Relaxed structures: Fm-3m K2Pt(111) on R-3m Bi2Te3(0001)

3 cells of K2Pt(111) on 4 of Bi2Te3(0001), with [11-2] along [1-210]; the film is strained by −4.3% and −4.3% in the plane and +4.6% along its normal. The learned potential PET-MAD placed the film on the substrate, for up to three pairs of terminations. DFT then relaxed up to 6 Å on each side of the interface, with the rest of the substrate held and the rest of the film rigid, and the same atoms of each slab alone.

The strained slab of Fm-3m K2Pt(111) alone (36 K and 18 Pt atoms), relaxed in r2SCAN+rVV10:
54
Lattice="8.7864 0 0 -4.3932 7.6092 0 0 0 38.4" pbc="T T F"
K 4.429 2.46 6.669
K 0.036 4.996 6.669
K 4.429 7.533 6.669
Pt 7.356 2.46 7.874
Pt 2.962 4.996 7.874
Pt -1.431 7.533 7.874
K 1.498 2.459 9.104
K 5.892 4.996 9.104
K 1.498 7.532 9.104
K 7.355 2.459 11.208
K 2.961 4.995 11.208
K -1.432 7.532 11.208
Pt 1.495 2.459 12.408
Pt 5.888 4.995 12.408
Pt 1.495 7.531 12.408
K 4.424 2.456 13.593
K 0.031 4.992 13.593
K 4.424 7.529 13.593
K 1.493 2.457 15.754
K 5.886 4.994 15.754
K 1.493 7.53 15.754
Pt 4.424 2.459 16.936
Pt 0.031 4.995 16.936
Pt 4.424 7.531 16.936
K 7.353 2.456 18.121
K 2.959 4.992 18.121
K -1.434 7.529 18.121
K 4.422 2.457 20.282
K 0.029 4.994 20.282
K 4.422 7.53 20.282
Pt 7.353 2.459 21.464
Pt 2.959 4.995 21.464
Pt -1.434 7.531 21.464
K 1.495 2.456 22.649
K 5.888 4.992 22.649
K 1.495 7.529 22.649
K 7.351 2.457 24.81
K 2.957 4.994 24.81
K -1.436 7.53 24.81
Pt 1.495 2.459 25.992
Pt 5.888 4.995 25.992
Pt 1.495 7.531 25.992
K 4.426 2.458 27.189
K 0.032 4.994 27.189
K 4.426 7.531 27.189
K 1.497 2.467 29.311
K 5.891 5.004 29.311
K 1.497 7.54 29.311
Pt 4.426 2.468 30.508
Pt 0.032 5.005 30.508
Pt 4.426 7.541 30.508
K 7.359 2.466 31.812
K 2.965 5.003 31.812
K -1.428 7.539 31.812
